Computed properties of LaScPd5PtSi (Cm)

LaScPd5PtSi was derived from Y2Pt6Si (R-3m; itself a constructed crystal) by replacing 83.3% of the Pt by Pd in an ordered pattern, then replacing Y by La, then replacing 50% of the La by Sc in an ordered pattern.

We optimised the atoms and lattice with plane-wave r2SCAN in VASP, keeping the symmetry. We then ran N12 (VASP) on the result. For comparison we relaxed it with PBEsol (VASP) and the machine-learned potential SevenNet-l3i5.

Computing times, on virtual CPUs of a shared Intel Xeon server
Method | k-points | One run
r2SCAN (VASP) | 7×7×7 | not given
r2SCAN (GPAW) | 7×7×7 | 16 min on 8 CPUs
PBEsol (VASP) | 7×7×7 | not given
N12 (VASP) | 7×7×7 | not given
SevenNet-l3i5 | n/a | under 1 s on 1 CPU
One run is the wall time to compute the 9-atom cell from scratch, at fixed geometry with those k-points, plus any analysis of its bands, orbitals and charges, which differs between methods.

N12 is a nonseparable gradient functional of the Minnesota family, fitted to molecules and solids. The density of states is a broadened average over interpolated bands, and can be 20% or more from the value at the Fermi level itself.

The crystal is monoclinic (Cm). Its primitive cell in extended XYZ format, in Å:
9
Lattice="2.8707 1.6661 5.6654 -2.8707 1.6661 5.6654 0 -3.2168 5.6322" pbc="T T T"
Si 0 -3.163 5.625
Sc 0 -0.077 4.548
La 0 0.105 12.337
Pd 1.391 -0.816 9.585
Pd -1.441 0.914 7.433
Pd 0 1.635 9.688
Pd -1.391 -0.816 9.585
Pd 1.441 0.914 7.433
Pt 0 -1.451 7.25

Formation energy (eV/atom): r2SCAN gives −0.898, PBEsol gives −0.863, SevenNet-l3i5 gives −0.904
Volume per atom (Å³): r2SCAN gives 17.61, PBEsol gives 17.14, SevenNet-l3i5 gives 17.93
Bulk modulus (GPa): SevenNet-l3i5 gives 132
Density of states within 0.4 eV of E_F (states/eV per atom): r2SCAN gives 0.36, PBEsol gives 0.37, N12 gives 0.42

It has no band gap in r2SCAN.

At 0 K, SevenNet-l3i5 finds a vibration that is very soft or unstable.